Relaxed surfaces of GeSi3C4 (P63mc)

Miller indices refer to the conventional cell with roughly a = 6.2 Å, c = 10.2 Å. A slab's termination, or an adsorbate's site, needn't be the most stable one. Unless it was free, the lattice is the bulk crystal's, which may come from another functional.

A (10-10) slab (32 C, 8 Ge and 24 Si atoms), relaxed in r2SCAN+rVV10 with the first 25 atoms held:
64
Lattice="6.2197 0 0 0 10.1919 0 0 0 23.8017" pbc="T T F"
Ge 3.11 0.007 10.541
C 0 1.883 10.494
C 3.11 1.986 10.541
Si 0 5.094 10.54
Ge 3.11 5.103 10.541
C 3.11 7.082 10.541
Si 0 10.19 10.542
C 0 6.979 10.588
Si 1.54 7.645 11.447
Si 4.679 7.645 11.447
C 1.509 9.544 11.465
C 4.711 9.544 11.465
Ge 0 2.544 12.336
C 0 4.511 12.336
Si 3.11 2.549 12.353
C 3.11 4.448 12.39
Si 1.556 5.094 13.235
Si 4.664 5.094 13.235
C 1.514 6.979 13.211
C 4.705 6.979 13.211
Si 1.554 10.19 13.234
Si 4.666 10.19 13.234
C 1.595 1.883 13.258
C 4.624 1.883 13.258
C 0 9.544 14.079
Ge 3.11 2.627 7.034
C 0 4.368 7.102
Si 0 2.652 7.197
C 3.11 4.412 7.153
Si 1.54 5.152 7.743
Si 4.68 5.152 7.743
C 1.523 1.785 7.776
C 4.696 1.785 7.776
C 1.6 6.977 7.868
C 4.62 6.977 7.868
Si 1.544 10.148 7.995
Si 4.676 10.148 7.995
Ge 0 7.561 8.676
Si 3.11 7.573 8.659
C 0 9.546 8.749
C 3.11 9.494 8.652
C 1.506 4.454 9.617
C 4.713 4.454 9.617
Si 1.545 2.589 9.655
Si 4.675 2.589 9.655
Si 0 7.658 14.112
Ge 3.11 7.685 14.101
C 3.11 9.621 14.128
C 1.596 4.412 14.991
C 4.623 4.412 14.991
Si 1.616 2.509 15.074
Si 4.603 2.509 15.074
Si 3.11 5.064 15.717
C 0 2.016 15.803
C 3.11 1.909 15.9
Si 3.11 0.079 16.031
Ge 0 4.91 15.983
C 0 6.929 16.024
Ge 0 0.079 16.062
C 3.11 6.849 16.15
Si 1.55 7.745 16.623
Si 4.67 7.745 16.623
C 1.606 9.463 16.685
C 4.613 9.463 16.685

A (21-30) slab (96 C, 24 Ge and 72 Si atoms), relaxed in r2SCAN+rVV10:
192
Lattice="10.1919 0 0 0 16.4557 0 0 0 26.1157" pbc="T T F"
Si 0.251 0.788 7.256
C 1.887 1.566 7.384
C 9.307 7.132 7.377
Si 0.108 8.599 7.383
C 9.622 15.612 7.367
Ge 7.769 15.877 7.526
Si 7.535 7.228 7.566
C 6.35 8.622 7.633
C 4.34 5.137 7.739
C 4.382 13.589 7.695
Si 2.611 4.914 7.845
C 1.809 3.068 7.931
C 6.897 3.342 7.901
C 1.914 11.825 7.942
Si 2.65 13.468 7.884
C 7.079 11.763 8.013
Ge 0.073 11.716 8.132
Ge 5.236 11.989 8.068
Si 5.182 3.62 8.16
Ge 2.434 8.261 8.224
C 9.406 1.889 8.296
Si 0.057 3.429 8.326
C 9.429 9.969 8.259
Si 7.57 1.735 8.354
C 5.232 8.268 8.448
Si 7.489 10.035 8.366
C 4.462 0.008 8.628
Si 2.679 0.227 8.572
C 1.882 14.884 8.8
C 1.805 6.294 8.858
Si 5.096 6.411 8.886
Si 10.125 6.432 8.933
Si 0.016 14.771 8.9
Si 5.101 14.808 8.888
C 7.004 14.742 8.967
C 6.966 6.349 9.059
Ge 7.6 4.56 9.271
Si 7.649 12.99 9.255
C 9.539 13.035 9.316
C 9.558 4.707 9.361
Si 2.544 11.133 9.565
C 4.445 11.124 9.638
C 4.42 2.939 9.698
Si 2.55 2.879 9.767
C 1.876 9.392 9.921
Ge 5.105 1.119 9.992
Si 5.17 9.429 9.981
Si 10.19 9.388 10.025
C 7.08 1.141 10.072
Ge 0.02 1.166 10.087
C 1.983 1.165 10.105
C 7.04 9.385 10.091
C 9.543 7.636 10.297
Si 7.644 7.621 10.384
Si 7.65 15.834 10.379
C 9.553 15.811 10.368
Si 2.53 5.883 10.611
C 4.426 5.877 10.596
Ge 2.582 14.159 10.615
C 4.542 14.122 10.657
C 1.87 4.147 10.967
Si 5.091 4.131 11.025
C 1.912 12.309 10.967
Si 0.033 12.369 11.009
Si 5.11 12.363 10.994
C 6.999 12.422 11.005
C 6.974 4.081 11.083
Si 10.183 4.117 11.082
Si 7.629 2.351 11.394
C 9.53 2.395 11.429
Ge 7.666 10.619 11.423
C 9.629 10.604 11.368
Si 2.551 8.828 11.6
C 4.453 8.865 11.638
Si 2.569 0.568 11.757
C 4.455 0.561 11.777
C 1.989 7.06 11.995
Ge 5.1 7.058 12.022
C 6.982 15.229 12.029
Si 0.013 15.273 12.043
Si 5.095 15.273 12.026
C 7.081 7.048 12.08
Ge 0.015 7.064 12.052
C 1.891 15.302 12.067
C 9.55 13.533 12.332
Si 7.644 5.277 12.392
C 9.541 5.258 12.4
Si 7.649 13.514 12.383
Ge 2.546 3.533 12.721
C 4.509 3.536 12.713
Si 2.559 11.747 12.654
C 4.461 11.707 12.653
C 1.9 9.995 12.949
Si 5.098 1.759 13.038
C 6.977 1.798 13.05
Si 5.114 9.983 13.04
C 1.881 1.728 13.066
Si 0.002 1.767 13.077
Si 0.018 9.999 13.076
C 6.996 9.987 13.167
Ge 7.641 16.449 13.395
C 9.605 16.446 13.403
Si 7.655 8.235 13.462
C 9.557 8.275 13.462
Si 2.553 6.468 13.732
Si 2.548 14.705 13.724
C 4.446 14.724 13.715
C 4.454 6.449 13.783
C 6.987 4.68 14.049
C 1.985 12.934 14.035
Si 5.109 4.709 14.072
Si 10.19 4.709 14.089
C 1.886 4.753 14.087
Ge 0.004 12.924 14.094
Ge 5.111 12.918 14.063
C 7.085 12.922 14.121
C 9.551 2.965 14.338
Si 7.664 2.958 14.358
C 9.549 11.116 14.478
Si 7.647 11.153 14.515
C 4.434 1.132 14.687
Si 2.533 1.175 14.721
Ge 2.571 9.363 14.693
C 4.533 9.378 14.748
C 1.878 15.9 15.033
Si 5.087 15.865 15.033
Si 0.014 7.619 15.122
C 1.903 7.56 15.11
Si 5.129 7.613 15.106
C 7.008 7.673 15.149
C 6.966 15.835 15.149
Si 10.187 15.851 15.09
Ge 7.678 5.823 15.5
C 9.638 5.86 15.458
Si 7.626 14.099 15.505
C 9.522 14.105 15.52
Si 2.554 4.148 15.736
C 4.457 4.171 15.748
Si 2.548 12.361 15.731
C 4.447 12.346 15.818
C 1.985 2.385 16.044
Ge 5.116 2.36 16.029
C 7.079 2.361 16.011
C 1.944 10.597 16.025
Ge 0.009 2.407 16.124
Si 0.074 10.553 16.135
Si 5.094 10.594 16.09
C 6.971 10.59 16.195
Si 7.645 0.647 16.349
C 9.516 0.587 16.417
C 9.541 8.858 16.478
Si 7.64 8.849 16.55
C 4.443 6.947 16.799
C 4.463 15.275 16.755
Ge 2.504 15.422 16.845
Si 2.553 6.992 16.861
C 1.908 5.24 17.148
C 1.87 13.633 17.056
Si 0.006 5.174 17.227
Si 5.112 5.211 17.215
Si 5.029 13.55 17.182
Si 0 13.571 17.23
C 6.978 5.098 17.316
C 6.901 13.688 17.258
Si 7.775 3.299 17.544
C 9.558 3.518 17.488
Si 2.393 9.947 17.749
C 0.136 11.714 17.668
Si 5.153 0.098 17.79
C 4.31 1.637 17.819
Si 2.475 1.792 17.761
C 4.334 10.013 17.857
Ge 7.53 11.721 17.892
Ge 0.14 7.993 18.048
Ge 5.169 8.266 17.984
Si 0.086 16.362 17.955
C 1.983 8.219 18.102
C 1.801 0.184 18.215
C 6.905 0.459 18.184
Si 7.746 6.513 18.231
C 7.01 8.157 18.174
Si 7.707 15.068 18.27
C 9.478 6.393 18.421
C 9.436 14.845 18.376
C 1.254 11.36 18.483
Si 2.439 12.754 18.549
Ge 2.673 4.105 18.59
C 6.983 1.961 18.731
C 4.526 4.37 18.749
Si 5.204 11.383 18.732
C 4.211 12.85 18.739
Si 5.346 2.739 18.86

A (11-20) slab (64 C, 16 Ge and 48 Si atoms), relaxed in r2SCAN+rVV10 with the first 64 atoms held:
128
Lattice="10.1919 0 0 0 10.7728 0 0 0 24.8305" pbc="T T F"
C 6.979 0.047 10.06
Si 10.19 0.001 10.06
Ge 2.544 1.795 10.06
C 4.511 1.795 10.06
C 9.544 3.538 10.06
Si 7.645 3.574 10.06
Ge 0.007 5.386 10.06
C 1.986 5.386 10.06
Ge 5.103 5.386 10.06
C 7.082 5.386 10.06
Si 2.549 7.199 10.06
C 4.448 7.235 10.06
Ge 7.64 8.977 10.06
C 9.607 8.977 10.06
C 1.883 10.726 10.06
Si 5.094 10.772 10.06
Si 7.645 0.906 11.6
C 9.544 0.924 11.569
Si 5.094 2.694 11.616
C 6.979 2.67 11.574
Si 10.19 2.693 11.614
Si 2.549 4.48 11.629
Si 7.645 6.292 11.629
C 1.883 8.103 11.574
Si 5.094 8.08 11.614
Si 10.19 8.079 11.616
C 4.448 9.848 11.569
Si 2.549 9.867 11.6
C 1.883 2.717 11.655
C 4.448 4.462 11.661
C 9.544 6.311 11.661
C 6.979 8.056 11.655
Ge 0.007 0 13.17
C 1.986 0 13.17
Ge 5.103 0 13.17
C 7.082 0 13.17
Si 2.549 1.812 13.17
C 4.448 1.849 13.17
Ge 7.64 3.591 13.17
C 9.607 3.591 13.17
C 1.883 5.34 13.17
Si 5.094 5.385 13.17
C 6.979 5.433 13.17
Si 10.19 5.388 13.17
Ge 2.544 7.182 13.17
C 4.511 7.182 13.17
C 9.544 8.924 13.17
Si 7.645 8.961 13.17
Si 7.645 0.906 14.739
C 1.883 2.717 14.684
Si 5.094 2.694 14.724
Si 10.19 2.693 14.726
Si 2.549 4.48 14.71
C 4.448 4.462 14.679
Si 7.645 6.292 14.71
C 9.544 6.311 14.679
Si 5.094 8.08 14.726
C 6.979 8.056 14.684
Si 10.19 8.079 14.724
Si 2.549 9.867 14.739
C 9.544 0.924 14.771
C 6.979 2.67 14.765
C 1.883 8.103 14.765
C 4.448 9.848 14.771
C 1.946 0.007 6.943
C 1.847 5.338 6.916
C 6.942 5.435 6.916
C 7.042 10.766 6.943
C 4.374 1.818 7.015
C 9.521 3.623 7.033
C 4.425 7.15 7.033
C 9.47 8.955 7.015
Ge 5.198 0.15 7.101
Ge 7.705 3.751 7.148
Ge 2.609 7.021 7.148
Ge 0.102 10.623 7.101
Si 2.641 1.626 7.204
Si 0.104 5.215 7.158
Si 5.2 5.558 7.158
Si 7.737 9.147 7.204
C 1.848 2.741 8.44
C 4.421 4.44 8.416
Si 2.533 4.49 8.416
Si 7.629 6.283 8.416
C 9.517 6.333 8.416
C 6.944 8.032 8.44
Si 7.626 0.898 8.463
C 9.516 0.933 8.521
C 6.949 2.645 8.531
Si 5.078 2.691 8.469
Si 10.162 2.683 8.474
C 1.853 8.127 8.531
Si 5.066 8.09 8.474
Si 10.174 8.082 8.469
C 4.42 9.839 8.521
Si 2.53 9.875 8.463
Si 5.07 0.004 16.321
C 6.949 0.027 16.3
C 4.485 1.781 16.307
Si 7.632 3.575 16.34
C 9.517 3.556 16.299
C 1.961 5.408 16.281
Ge 5.092 5.391 16.318
C 7.057 5.365 16.281
Ge 10.188 5.382 16.318
Si 2.536 7.198 16.34
C 4.421 7.217 16.299
C 9.581 8.992 16.307
C 1.854 10.745 16.3
Si 10.166 10.769 16.321
Ge 2.524 1.807 16.36
Ge 7.62 8.966 16.36
Si 7.732 1.119 17.567
Si 0.083 2.519 17.633
Si 5.224 2.852 17.631
Si 2.633 4.297 17.605
Si 7.729 6.476 17.605
Si 0.128 7.921 17.631
Si 5.179 8.254 17.633
Si 2.636 9.653 17.567
C 9.468 0.937 17.743
C 4.372 9.836 17.743
C 6.972 2.702 17.844
C 4.367 4.391 17.812
C 9.463 6.382 17.812
C 1.876 8.071 17.844
C 1.804 2.762 17.933
C 6.9 8.011 17.933

A (10-11) slab (48 C, 12 Ge and 36 Si atoms), relaxed in r2SCAN+rVV10 with the first 42 atoms held:
96
Lattice="6.2197 0 0 3.1098 11.5277 0 0 0 28.166" pbc="T T F"
C 3.11 6.785 11.235
Ge 3.11 10.421 11.186
Si 6.22 10.418 11.203
C 6.22 6.816 11.311
C 6.22 3.631 11.712
C 3.11 3.745 11.719
C 4.705 9.406 11.692
C 7.734 9.406 11.692
C 3.11 0.552 12.123
C 6.22 0.632 12.105
Si 1.54 3.819 12.783
Si 4.679 3.819 12.783
Si 1.556 0.728 13.172
Si 4.664 0.728 13.172
Ge 3.11 6.5 13.175
Si 6.22 6.492 13.172
Si 4.679 9.171 13.562
Si 7.76 9.171 13.562
C 1.509 5.489 13.686
C 4.711 5.489 13.686
C 1.514 2.406 14.031
C 4.705 2.406 14.031
C 6.22 8.181 14.011
C 3.11 8.25 14.1
C 4.711 10.858 14.433
C 7.729 10.858 14.433
Si 6.22 2.572 15.142
Ge 3.11 2.56 15.155
Si 1.554 5.234 15.552
Si 4.666 5.234 15.552
Ge 3.11 11.006 15.557
Si 6.22 10.999 15.551
Ge 6.22 7.904 15.948
C 6.22 4.268 15.997
Si 3.11 7.901 15.965
C 3.11 4.299 16.073
C 3.11 1.115 16.474
C 6.22 1.228 16.481
C 4.624 6.889 16.454
C 7.815 6.889 16.454
C 3.11 9.563 16.885
C 6.22 9.643 16.867
C 3.11 5.331 7.308
C 6.22 5.382 7.354
C 3.11 3.953 7.486
C 6.22 4.001 7.506
Ge 6.22 9.065 7.938
Si 4.645 6.129 8.035
Si 7.794 6.129 8.035
Si 1.548 3.412 8.366
Si 4.672 3.412 8.366
Si 3.11 8.827 8.676
C 4.654 7.904 8.79
C 7.786 7.904 8.79
Si 1.566 0.103 8.875
Si 4.654 0.103 8.875
C 3.11 10.628 9.145
C 6.22 10.73 9.308
C 1.602 4.927 9.471
C 4.617 4.927 9.471
C 1.495 1.874 9.551
C 4.725 1.874 9.551
Si 3.11 5.099 10.477
Ge 6.22 5.084 10.477
Ge 3.11 2.015 10.75
Si 6.22 2.014 10.75
Si 4.678 7.734 10.766
Si 7.761 7.734 10.766
Si 1.563 1.324 17.56
Si 4.656 1.324 17.56
Si 4.67 9.743 17.909
Si 7.769 9.743 17.909
Si 3.11 3.958 17.962
Ge 6.22 3.953 17.959
Si 4.653 6.701 18.358
Si 7.786 6.701 18.358
C 1.608 2.959 18.471
C 4.612 2.959 18.471
C 3.11 5.733 18.794
C 4.689 11.386 18.757
C 7.75 11.386 18.757
C 6.22 5.796 18.874
C 4.641 8.386 19.223
C 7.799 8.386 19.223
Si 3.11 0.082 19.801
Ge 3.11 11.493 19.94
Si 3.11 8.887 20.185
Ge 6.22 8.916 20.383
Si 1.554 2.586 20.464
Si 4.665 2.586 20.464
Si 6.22 5.028 20.579
Ge 3.11 5.077 20.633
C 3.11 1.633 20.651
C 6.22 1.661 20.699
C 1.512 4.314 21.127
C 4.708 4.314 21.127

A (10-12) slab (48 C, 12 Ge and 36 Si atoms), relaxed in r2SCAN+rVV10 with the first 36 atoms held:
96
Lattice="6.2197 0 0 0 14.83 0 0 0 24.8201" pbc="T T F"
Ge 0 2.642 10.466
Si 3.11 2.658 10.458
C 3.11 12.631 10.652
C 0 12.713 10.661
Si 1.569 9.414 11.081
Si 4.65 9.414 11.081
C 3.11 8.332 11.188
C 0 0.849 11.252
C 3.11 0.954 11.295
C 0 8.369 11.295
Si 1.556 5.047 11.702
Si 4.664 5.047 11.702
Si 1.556 12.461 11.702
Si 4.664 12.461 11.702
C 3.11 3.989 11.813
C 0 3.994 11.895
Si 1.54 0.683 12.327
Si 4.679 0.683 12.327
C 1.601 10.732 12.448
C 4.619 10.732 12.448
Si 0 7.44 12.949
Ge 3.11 7.449 12.934
C 1.514 6.325 13.087
C 4.705 6.325 13.087
C 1.514 13.774 13.055
C 4.705 13.774 13.055
Si 0 3.09 13.554
Ge 3.11 3.096 13.559
Ge 0 10.511 13.559
Si 3.11 10.506 13.552
C 1.509 1.975 13.718
C 4.711 1.975 13.718
Si 0 13.575 14.16
Ge 3.11 13.559 14.168
C 0 8.718 14.354
C 3.11 8.8 14.363
C 0 2.625 7.334
C 3.11 2.597 7.293
C 0 12.38 7.51
C 3.11 3.949 7.602
C 3.11 12.366 7.642
C 0 3.972 7.656
Si 1.55 13.227 7.654
Si 4.669 13.227 7.654
Si 1.554 1.797 7.957
Si 4.666 1.797 7.957
C 0 7.987 8.081
C 3.11 7.902 8.165
Si 1.571 8.782 8.26
Si 4.648 8.782 8.26
Si 1.573 4.476 8.548
Si 4.647 4.476 8.548
C 1.51 14.816 8.606
C 4.709 14.816 8.606
Ge 0 11.355 9.178
Si 3.11 11.36 9.201
C 1.602 10.268 9.353
C 4.617 10.268 9.353
C 1.6 2.847 9.486
C 4.619 2.847 9.486
Ge 0 6.975 9.765
Si 3.11 6.96 9.761
Si 0 14.489 9.799
Ge 3.11 14.498 9.813
C 1.599 5.84 9.916
C 4.62 5.84 9.916
Si 1.549 5.489 14.752
Si 4.671 5.489 14.752
C 0 4.455 14.851
C 3.11 4.497 14.975
C 3.11 11.716 14.997
C 0 11.827 15.021
Si 1.545 8.476 15.373
Si 4.675 8.476 15.373
C 0 0.141 15.529
Si 1.539 1.218 15.486
Si 4.681 1.218 15.486
C 3.11 0.171 15.631
C 1.529 6.777 16.113
C 4.691 6.777 16.113
Si 1.557 11.54 16.112
Si 4.663 11.54 16.112
Si 3.11 3.405 16.502
Ge 0 3.617 16.679
C 1.574 2.561 16.753
C 4.646 2.561 16.753
C 1.558 9.759 16.818
C 4.662 9.759 16.818
Si 3.11 13.745 16.982
Ge 0 13.768 17.038
Si 0 6.282 17.071
C 1.604 12.905 17.333
C 4.616 12.905 17.333
Ge 3.11 6.497 17.431
Si 3.11 9.039 17.493
Ge 0 8.982 17.818

A (0001) slab (32 C, 8 Ge and 24 Si atoms), relaxed in r2SCAN+rVV10 with the first 32 atoms held:
64
Lattice="6.2197 0 0 -3.1098 5.3864 0 0 0 32.385" pbc="T T F"
C 0 1.849 12.046
C -1.509 4.462 12.046
C 1.509 4.462 12.046
C 3.11 1.795 12.109
Ge 0 0 12.701
Si -1.554 2.694 12.693
Si 1.554 2.694 12.693
Si 0 5.385 12.693
C 3.11 0.047 14.577
C 1.595 2.67 14.577
C 4.624 2.67 14.577
C 0 0 14.68
Si 1.569 0.906 15.243
Si 4.65 0.906 15.243
Ge 0 3.591 15.238
Si 3.11 3.574 15.243
C 1.601 0.924 17.142
C 4.619 0.924 17.142
C 3.11 3.538 17.142
C 0 3.591 17.205
Ge 0 0 17.797
Si 3.11 0.001 17.789
Si 1.556 2.693 17.789
Si 4.664 2.693 17.789
C -1.514 2.717 19.673
C 1.514 2.717 19.673
C 0 5.34 19.673
C 0 0 19.776
Si 0 1.812 20.339
Ge 3.11 1.795 20.334
Si -1.54 4.48 20.339
Si 1.54 4.48 20.339
C 1.612 0.931 7.122
C 4.607 0.931 7.122
C 3.11 3.525 7.122
C 0 3.591 7.223
Ge 0 0 7.4
Si 3.11 0.011 7.556
Si 1.564 2.688 7.556
Si 4.655 2.688 7.556
C -1.507 2.721 9.512
C 1.507 2.721 9.512
C 0 5.331 9.512
C 0 0 9.583
Si 0 1.814 10.129
Ge 3.11 1.795 10.129
Si -1.539 4.48 10.129
Si 1.539 4.48 10.129
C 0 1.857 22.244
C -1.501 4.458 22.244
C 1.501 4.458 22.244
C 3.11 1.795 22.321
Ge 0 0 22.838
Si -1.549 2.697 22.908
Si 1.549 2.697 22.908
Si 0 5.379 22.908
C -1.554 2.694 24.82
C 1.554 2.694 24.82
C 0 5.385 24.82
C 0 0 24.917
Si 1.579 0.912 25.194
Si 4.641 0.912 25.194
Si 3.11 3.563 25.194
Ge 0 3.591 25.911

A (10-13) slab (64 C, 16 Ge and 48 Si atoms), relaxed in r2SCAN+rVV10 with the first 48 atoms held:
128
Lattice="6.2197 0 0 3.1098 19.1048 0 0 0 25.1992" pbc="T T F"
Ge 6.22 1.039 10.58
Si 3.11 1.055 10.575
C 1.601 4.309 10.767
C 4.619 4.309 10.767
Si 3.11 5.435 10.822
Ge 6.22 5.441 10.828
Si 4.666 14.988 10.821
Si 7.774 14.988 10.821
C 1.595 8.7 10.991
C 4.624 8.7 10.991
C 3.11 18.232 11.003
Si 3.11 9.82 11.072
Ge 6.22 9.832 11.059
C 6.22 18.327 11.065
C 4.711 13.148 11.218
C 7.729 13.148 11.218
Si 4.65 17.861 12.025
Si 7.789 17.861 12.025
C 3.11 2.099 12.161
C 6.22 2.088 12.243
Si 1.556 3.159 12.257
Si 4.664 3.159 12.257
Ge 3.11 12.715 12.265
Si 6.22 12.712 12.257
C 3.11 6.481 12.39
C 4.624 16.014 12.402
C 7.815 16.014 12.402
C 6.22 6.497 12.502
Si 1.569 7.563 12.495
Si 4.65 7.563 12.495
C 3.11 10.802 12.697
C 6.22 10.881 12.722
Si 3.11 15.604 13.448
Ge 6.22 15.587 13.453
C 4.619 18.858 13.641
C 7.821 18.858 13.641
Ge 3.11 0.885 13.702
Si 6.22 0.879 13.695
Si 4.664 10.432 13.695
Si 7.776 10.432 13.695
C 1.514 4.144 13.864
C 4.705 4.144 13.864
Ge 3.11 5.276 13.932
Si 6.22 5.264 13.945
C 6.22 13.676 13.877
C 3.11 13.771 13.939
C 1.601 8.592 14.091
C 4.619 8.592 14.091
C 3.114 1.845 7.53
C 6.213 1.92 7.516
Ge 2.924 5.412 7.493
Si 6.594 5.243 7.755
Si 1.52 0.845 7.892
Si 4.697 0.833 7.928
C 1.519 8.859 7.931
C 4.704 8.865 7.926
C 3.122 3.165 8.099
C 6.176 3.29 8.106
C 4.701 13.302 8.134
C 7.736 13.304 8.134
Si 6.22 9.733 8.197
Ge 3.112 9.777 8.166
C 4.578 18.123 8.324
C 7.831 18.111 8.334
Ge 3.109 14.233 8.384
Si 6.218 14.172 8.456
Si 1.584 3.3 9.183
Si 4.641 3.28 9.196
C 6.228 6.515 9.199
Si 3.102 17.468 9.247
Ge 6.206 17.468 9.203
C 3.1 6.524 9.289
Si 1.568 7.63 9.308
Si 4.653 7.601 9.266
C 6.221 11.072 9.475
C 3.109 11.086 9.609
Si 4.672 12.132 9.556
Si 7.767 12.133 9.556
C 1.595 1.511 9.658
C 4.627 1.508 9.682
C 6.217 15.473 9.772
C 3.109 15.559 9.791
Si 4.668 13.313 14.89
Si 7.771 13.313 14.89
C 3.11 16.675 15.048
Ge 6.219 8.097 15.126
C 6.22 16.667 15.136
Si 4.663 17.746 15.14
Si 7.776 17.746 15.14
Si 3.11 8.095 15.155
C 3.11 1.944 15.295
C 6.22 1.948 15.251
Si 1.584 2.999 15.315
Si 4.636 2.999 15.315
C 4.684 11.451 15.296
C 7.755 11.451 15.296
C 6.22 6.162 15.518
C 3.11 6.281 15.732
Si 6.22 11.109 16.345
Ge 3.11 10.991 16.432
C 4.713 14.369 16.505
C 7.726 14.369 16.505
Si 1.483 5.762 16.644
Si 4.737 5.762 16.644
Ge 3.11 15.459 16.619
Si 6.22 15.459 16.619
C 6.22 9.338 16.795
C 4.726 18.845 16.833
C 7.713 18.845 16.833
Ge 6.22 0.814 16.895
Si 3.11 0.919 16.876
C 3.11 9.015 16.869
C 1.568 3.911 16.99
C 4.652 3.911 16.989
Si 6.22 3.145 17.466
Si 1.449 8.536 17.577
Si 4.771 8.536 17.577
Si 4.678 12.98 17.701
Si 7.761 12.98 17.701
C 5.487 6.921 17.934
C 6.952 6.922 17.933
C 6.22 12.146 17.863
C 3.11 12.21 17.949
Si 4.685 17.401 17.979
Si 7.754 17.401 17.979
C 6.22 16.518 18.135
C 3.11 16.62 18.201
Ge 3.111 3.141 18.263

A (10-13) slab (64 C, 16 Ge and 48 Si atoms), relaxed in r2SCAN+rVV10 with the first 48 atoms held:
128
Lattice="6.2197 0 0 3.1098 19.1048 0 0 0 25.1992" pbc="T T F"
Ge 6.22 1.039 10.58
Si 3.11 1.055 10.575
C 1.601 4.309 10.767
C 4.619 4.309 10.767
Si 3.11 5.435 10.822
Ge 6.22 5.441 10.828
Si 4.666 14.988 10.821
Si 7.774 14.988 10.821
C 1.595 8.7 10.991
C 4.624 8.7 10.991
C 3.11 18.232 11.003
Si 3.11 9.82 11.072
Ge 6.22 9.832 11.059
C 6.22 18.327 11.065
C 4.711 13.148 11.218
C 7.729 13.148 11.218
Si 4.65 17.861 12.025
Si 7.789 17.861 12.025
C 3.11 2.099 12.161
C 6.22 2.088 12.243
Si 1.556 3.159 12.257
Si 4.664 3.159 12.257
Ge 3.11 12.715 12.265
Si 6.22 12.712 12.257
C 3.11 6.481 12.39
C 4.624 16.014 12.402
C 7.815 16.014 12.402
C 6.22 6.497 12.502
Si 1.569 7.563 12.495
Si 4.65 7.563 12.495
C 3.11 10.802 12.697
C 6.22 10.881 12.722
Si 3.11 15.604 13.448
Ge 6.22 15.587 13.453
C 4.619 18.858 13.641
C 7.821 18.858 13.641
Ge 3.11 0.885 13.702
Si 6.22 0.879 13.695
Si 4.664 10.432 13.695
Si 7.776 10.432 13.695
C 1.514 4.144 13.864
C 4.705 4.144 13.864
Ge 3.11 5.276 13.932
Si 6.22 5.264 13.945
C 6.22 13.676 13.877
C 3.11 13.771 13.939
C 1.601 8.592 14.091
C 4.619 8.592 14.091
C 3.12 1.848 7.531
C 6.226 1.919 7.535
Ge 2.938 5.412 7.502
Si 6.532 5.285 7.709
Si 1.536 0.835 7.896
Si 4.699 0.828 7.933
C 1.52 8.86 7.933
C 4.704 8.866 7.928
C 3.119 3.171 8.102
C 6.186 3.277 8.123
C 4.702 13.303 8.134
C 7.738 13.303 8.133
Si 6.221 9.734 8.198
Ge 3.113 9.778 8.166
C 4.592 18.114 8.323
C 7.843 18.101 8.325
Ge 3.11 14.234 8.383
Si 6.22 14.173 8.456
Si 1.58 3.292 9.188
Si 4.639 3.279 9.198
C 6.23 6.521 9.203
Si 3.109 17.468 9.244
Ge 6.218 17.465 9.202
C 3.102 6.523 9.29
Si 1.568 7.63 9.308
Si 4.655 7.604 9.271
C 6.221 11.073 9.476
C 3.11 11.086 9.61
Si 4.673 12.132 9.556
Si 7.768 12.133 9.556
C 1.594 1.509 9.663
C 4.623 1.51 9.683
C 6.219 15.472 9.773
C 3.11 15.558 9.792
Si 4.668 13.314 14.89
Si 7.771 13.314 14.89
C 3.11 16.675 15.049
Ge 6.219 8.097 15.125
C 6.22 16.667 15.136
Si 4.663 17.746 15.14
Si 7.776 17.746 15.14
Si 3.11 8.094 15.157
C 3.11 1.943 15.296
C 6.22 1.948 15.253
Si 1.584 2.999 15.315
Si 4.636 2.999 15.315
C 4.684 11.451 15.296
C 7.755 11.451 15.296
C 6.22 6.162 15.519
C 3.11 6.281 15.732
Si 6.22 11.11 16.345
Ge 3.11 10.992 16.433
C 4.713 14.369 16.506
C 7.726 14.369 16.506
Si 1.483 5.762 16.644
Si 4.737 5.762 16.644
Ge 3.11 15.458 16.618
Si 6.22 15.46 16.62
C 6.22 9.338 16.794
C 4.727 18.845 16.833
C 7.713 18.845 16.834
Ge 6.22 0.813 16.895
Si 3.11 0.918 16.876
C 3.11 9.015 16.873
C 1.568 3.911 16.991
C 4.652 3.911 16.991
Si 6.22 3.144 17.466
Si 1.449 8.536 17.575
Si 4.771 8.536 17.576
Si 4.679 12.98 17.701
Si 7.761 12.98 17.701
C 5.489 6.921 17.935
C 6.951 6.921 17.935
C 6.22 12.145 17.864
C 3.11 12.21 17.949
Si 4.686 17.401 17.98
Si 7.754 17.401 17.98
C 6.22 16.518 18.137
C 3.11 16.62 18.2
Ge 3.11 3.141 18.262
